Relaxed structures: Mg2CuInSe4

The Mg and In atoms of Mg2CuInSe4 were arranged in different patterns on the sites that they share. All patterns used one cell of 16 atoms with 6 of these sites, and the atoms and the lattice relaxed.

Mg2CuInSe4 (P1), Cm order with 46% unlike pairs, relaxed in r2SCAN (VASP):
16
Lattice="-4.2644 2.0867 -6.3513 -7.6567 -2.0868 0.0176 -3.3923 4.1736 6.3689" pbc="T T T"
Mg -9.432 2.088 -3.711
Se -5.781 2.087 -1.651
Se -9.756 2.088 -1.215
Mg -3.366 2.088 -0.621
Mg -11.022 4.175 -0.604
Cu -7.639 2.083 0.02
Cu -15.295 4.17 0.037
Se -7.329 -0.002 1.241
Se -7.329 4.171 1.241
Se -3.829 2.088 1.917
Se -11.486 4.175 1.935
Mg -5.168 4.175 2.64
In -9.123 0 3.088
In -9.122 4.174 3.088
Se -9.173 2.087 4.718
Se -5.492 4.175 5.136

Mg2CuInSe4 (P1), Cm order with 46% unlike pairs, relaxed in PBEsol (VASP):
16
Lattice="-4.249 2.0787 -6.3206 -7.6327 -2.0787 0.02 -3.3838 4.1578 6.3407" pbc="T T T"
Mg -9.405 2.079 -3.691
Se -5.785 2.079 -1.623
Se -9.704 2.079 -1.192
Mg -3.362 2.079 -0.625
Mg -10.995 4.158 -0.605
Cu -7.609 2.078 0.024
Cu -15.242 4.157 0.044
Se -7.31 -0.001 1.21
Se -7.31 4.157 1.21
Se -3.815 2.079 1.91
Se -11.448 4.158 1.93
Mg -5.156 4.158 2.629
In -9.089 0 3.08
In -9.089 4.158 3.08
Se -9.169 2.079 4.717
Se -5.455 4.158 5.128

Mg2CuInSe4 (P1), Cm order with 54% unlike pairs, relaxed in r2SCAN (VASP):
16
Lattice="-4.3247 2.0867 -6.3133 -7.7292 -2.0861 -0.0065 -3.4048 4.1724 6.3064" pbc="T T T"
Cu -11.903 0.005 -6.248
Mg -9.619 2.085 -3.845
Se -5.857 2.086 -1.723
Se -9.728 2.085 -1.218
In -3.515 2.085 -0.642
In -11.244 4.172 -0.649
Cu -7.579 2.091 0.065
Se -7.467 0.003 1.246
Se -7.467 4.176 1.246
Se -3.836 2.085 1.957
Se -11.566 4.171 1.951
Mg -5.294 4.171 2.468
Mg -9.191 -0.001 3.058
Mg -9.191 4.172 3.058
Se -9.262 2.086 4.584
Se -5.404 4.171 5.095

Mg2CuInSe4 (P1), Cm order with 54% unlike pairs, relaxed in PBEsol (VASP):
16
Lattice="-4.3015 2.0787 -6.2805 -7.6983 -2.0791 0.0004 -3.3968 4.1585 6.2814" pbc="T T T"
Mg -9.585 2.079 -3.823
Mg -13.444 2.079 -3.22
Se -5.851 2.079 -1.688
Se -9.667 2.079 -1.193
In -3.495 2.08 -0.636
In -11.193 4.159 -0.635
Cu -7.553 2.078 0.065
Cu -15.251 4.157 0.065
Se -7.451 -0.001 1.213
Se -7.451 4.157 1.213
Se -3.818 2.08 1.959
Se -11.516 4.159 1.959
Mg -5.283 4.159 2.458
Mg -9.143 4.158 3.061
Se -9.248 2.079 4.593
Se -5.366 4.159 5.088

Mg2CuInSe4 (P1), P1 order with 54% unlike pairs, relaxed in PBEsol (VASP):
16
Lattice="-4.3018 2.0799 -6.336 -7.6739 -2.0631 -0.0105 -3.3807 4.1405 6.3194" pbc="T T T"
Cu -11.819 0.03 -6.269
Mg -9.606 2.115 -3.836
Mg -13.437 2.055 -3.232
Se -5.771 2.081 -1.708
Se -9.656 2.06 -1.246
In -11.142 4.111 -0.727
Mg -3.488 2.118 -0.636
Cu -7.531 2.055 -0.044
Se -7.459 0.028 1.223
Se -7.452 4.121 1.185
Se -3.792 2.052 1.923
Se -11.468 4.181 1.909
In -5.266 4.117 2.523
Mg -9.116 4.179 3.133
Se -9.218 2.076 4.615
Se -5.353 4.168 5.167

Mg2CuInSe4 (P1), P1 order with 50% unlike pairs, relaxed in r2SCAN (VASP):
16
Lattice="-4.2981 2.0823 -6.3694 -7.6725 -2.076 -0.0104 -3.3809 4.1698 6.3631" pbc="T T T"
Cu -11.857 0.044 -6.362
Mg -9.566 2.119 -3.779
Se -5.777 2.128 -1.702
Se -9.734 2.102 -1.254
Mg -3.421 2.14 -0.655
Mg -11.095 4.135 -0.685
Cu -7.614 2.026 -0.033
Se -7.408 4.15 1.184
Se -7.397 0.002 1.267
Se -3.798 2.061 1.903
Se -11.483 4.207 1.9
In -5.211 4.138 2.603
Mg -9.143 0.01 3.063
In -9.13 4.176 3.178
Se -9.156 2.046 4.661
Se -5.444 4.179 5.182

Mg2CuInSe4 (P1), P1 order with 50% unlike pairs, relaxed in PBEsol (VASP):
16
Lattice="-4.2831 2.0718 -6.337 -7.6526 -2.0656 -0.0057 -3.3768 4.1518 6.3369" pbc="T T T"
Cu -11.821 0.035 -6.328
Mg -9.547 2.108 -3.754
Se -5.786 2.118 -1.673
Se -9.68 2.095 -1.226
Mg -3.418 2.132 -0.659
Mg -11.068 4.117 -0.681
Cu -7.583 2.027 -0.018
Se -7.385 0 1.236
Se -7.395 4.132 1.161
Se -3.792 2.052 1.896
Se -11.454 4.189 1.901
In -5.204 4.122 2.597
Mg -9.117 0.011 3.052
In -9.104 4.155 3.169
Se -9.156 2.035 4.664
Se -5.409 4.163 5.177
